Relaxed surfaces of TiHf2N3 (P-3m1)

Miller indices refer to the conventional cell with roughly a = 3.1 Å, c = 7.7 Å. A slab's termination, or an adsorbate's site, needn't be the most stable one. Unless it was free, the lattice is the bulk crystal's, which may come from another functional.

A (10-12) slab (8 Hf, 12 N and 4 Ti atoms), relaxed in r2SCAN:
24
Lattice="3.1511 0 0 0 9.3856 0 0 0 21.7415" pbc="T T F"
N 0 3.119 7.484
N 0 6.271 7.538
N 0 9.326 7.495
Hf 1.576 1.477 7.584
Hf 1.576 4.766 7.643
Ti 1.576 7.778 7.75
N 1.576 1.539 9.662
N 1.576 4.704 9.718
N 1.576 7.716 9.725
Ti 0 6.224 9.821
Hf 0 9.301 9.784
Hf 0 3.138 9.85
Ti 1.576 4.613 11.921
Hf 1.576 7.699 11.891
Hf 1.576 1.536 11.957
N 0 3.121 12.016
N 0 6.133 12.024
N 0 9.298 12.079
Ti 0 3.059 13.991
Hf 0 6.071 14.099
N 1.576 1.51 14.246
N 1.576 4.565 14.203
Hf 0 9.36 14.157
N 1.576 7.718 14.257

A (10-12) slab with O added as an adsorbate (16 Hf, 24 N, 1 O and 8 Ti atoms), relaxed in r2SCAN with the first 24 atoms held:
49
Lattice="6.3022 0 0 0 9.3856 0 0 0 21.7415" pbc="T T F"
N 0 3.119 6.234
N 3.151 3.119 6.234
N 0 9.326 6.245
N 3.151 9.326 6.245
Hf 1.576 1.477 6.334
Hf 4.727 1.477 6.334
N 0 6.271 6.288
N 3.151 6.271 6.288
Hf 1.576 4.766 6.393
Hf 4.727 4.766 6.393
Ti 1.576 7.778 6.5
Ti 4.727 7.778 6.5
N 1.576 1.539 8.412
N 4.727 1.539 8.412
N 1.576 4.704 8.468
N 4.727 4.704 8.468
N 1.576 7.716 8.475
N 4.727 7.716 8.475
Hf 0 9.301 8.534
Hf 3.151 9.301 8.534
Hf 0 3.138 8.6
Hf 3.151 3.138 8.6
Ti 0 6.224 8.571
Ti 3.151 6.224 8.571
Ti 4.727 4.624 10.617
Hf 1.576 1.494 10.688
Ti 1.576 4.608 10.665
N 3.159 6.145 10.749
N 6.295 6.145 10.749
Hf 1.576 7.746 10.662
Hf 4.727 7.768 10.68
Hf 4.727 1.494 10.764
N 3.159 3.117 10.764
N 6.294 3.117 10.764
N 3.152 9.311 10.901
N 6.301 9.311 10.901
Ti 0.017 3.108 12.724
Ti 3.134 3.108 12.724
N 1.576 1.687 12.793
Hf 0 6.086 12.82
Hf 3.152 6.086 12.82
N 1.576 7.588 12.821
N 1.576 4.578 12.918
N 4.727 4.568 12.931
N 4.727 1.51 13.032
N 4.727 7.73 13.056
Hf 0.106 9.376 13.216
Hf 3.045 9.376 13.216
O 1.576 9.35 14.607

A (10-12) slab with O added as an adsorbate (16 Hf, 24 N, 1 O and 8 Ti atoms), relaxed in r2SCAN with the first 24 atoms held:
49
Lattice="6.3022 0 0 0 9.3856 0 0 0 21.7415" pbc="T T F"
N 0 3.119 6.234
N 3.151 3.119 6.234
N 0 9.326 6.245
N 3.151 9.326 6.245
Hf 1.576 1.477 6.334
Hf 4.727 1.477 6.334
N 0 6.271 6.288
N 3.151 6.271 6.288
Hf 1.576 4.766 6.393
Hf 4.727 4.766 6.393
Ti 1.576 7.778 6.5
Ti 4.727 7.778 6.5
N 1.576 1.539 8.412
N 4.727 1.539 8.412
N 1.576 4.704 8.468
N 4.727 4.704 8.468
N 1.576 7.716 8.475
N 4.727 7.716 8.475
Hf 0 9.301 8.534
Hf 3.151 9.301 8.534
Hf 0 3.138 8.6
Hf 3.151 3.138 8.6
Ti 0 6.224 8.571
Ti 3.151 6.224 8.571
Hf 1.548 1.506 10.722
Hf 4.755 1.506 10.722
Ti 1.586 4.609 10.663
Ti 4.716 4.61 10.663
Hf 1.553 7.743 10.665
Hf 4.749 7.743 10.665
N 0 3.124 10.778
N 3.151 3.104 10.779
N 0 6.141 10.772
N 3.151 6.147 10.774
N 0 9.312 10.777
N 3.151 9.312 10.847
Ti 3.151 3.103 12.745
Ti 0 3.078 12.752
Hf 3.151 6.096 12.847
N 1.597 1.537 12.934
N 4.706 1.537 12.934
N 1.573 4.574 12.934
N 4.729 4.574 12.934
Hf 0 6.092 12.853
Hf 3.151 9.373 12.94
N 1.599 7.704 12.952
N 4.703 7.705 12.953
Hf 0.001 9.353 13.454
O 0.004 9.28 15.234
